Relaxed structures: Fm-3m RbF(100) on P4/nmm BaHfN2(001)

1 cell of RbF(100) on 1 of BaHfN2(001), with [01-1] along [100]; the film is strained by +4.3% and +4.3% in the plane and −1.5% along its normal. The learned potential PET-MAD placed the film on the substrate, for up to three pairs of terminations. DFT then relaxed up to 6 Å on each side of the interface, with the rest of the substrate held and the rest of the film rigid, and the same atoms of each slab alone.

The interface (6 Ba, 7 F, 6 Hf, 12 N and 7 Rb atoms), relaxed in r2SCAN+rVV10:
38
Lattice="4.1228 0 0 0 4.1228 0 0 0 56" pbc="T T F"
Ba 0.004 2.057 6.974
N 2.055 4.116 7.323
Hf 2.061 4.12 9.286
N 2.062 2.059 10.009
N 0 4.122 10.007
Hf 0.001 2.061 10.719
N 0 2.061 12.697
Ba 2.061 0 12.915
Ba 0 2.061 15.446
N 2.061 0 15.664
Hf 2.061 0 17.644
N 0 0 18.358
N 2.061 2.061 18.358
Hf 0 2.061 19.073
N 0 2.061 21.053
Ba 2.061 0 21.27
Ba 0 2.061 23.802
N 2.061 0 24.02
Hf 2.062 4.121 25.994
N 2.062 2.059 26.708
N 0 4.12 26.708
Hf 0.001 2.059 27.423
N 0 2.059 29.392
Ba 2.065 4.114 29.64
F 2.065 4.107 32.313
Rb 0.004 2.045 32.364
F 0.003 2.031 35.134
Rb 2.064 4.093 35.121
Rb 0.007 2.017 37.881
F 2.068 4.078 37.881
F 0.007 2.017 40.633
Rb 2.068 4.078 40.633
Rb 0.007 2.017 43.386
F 2.068 4.078 43.386
Rb 2.079 4.087 46.141
F 0.001 2.018 46.17
Rb 0.006 2.017 48.898
F 2.067 4.077 48.852

The strained slab of Fm-3m RbF(100) alone (7 F and 7 Rb atoms), relaxed in r2SCAN+rVV10:
14
Lattice="4.1228 0 0 0 4.1228 0 0 0 30.24" pbc="T T F"
Rb 0.013 1.977 6.854
F 2.074 4.039 6.902
F 0.012 1.979 9.587
Rb 2.074 4.038 9.617
Rb 0.014 1.976 12.369
F 2.075 4.037 12.369
F 0.014 1.976 15.122
Rb 2.075 4.037 15.122
Rb 0.014 1.976 17.874
F 2.075 4.037 17.874
Rb 2.085 4.046 20.629
F 0.008 1.977 20.658
F 2.074 4.036 23.341
Rb 0.013 1.976 23.386
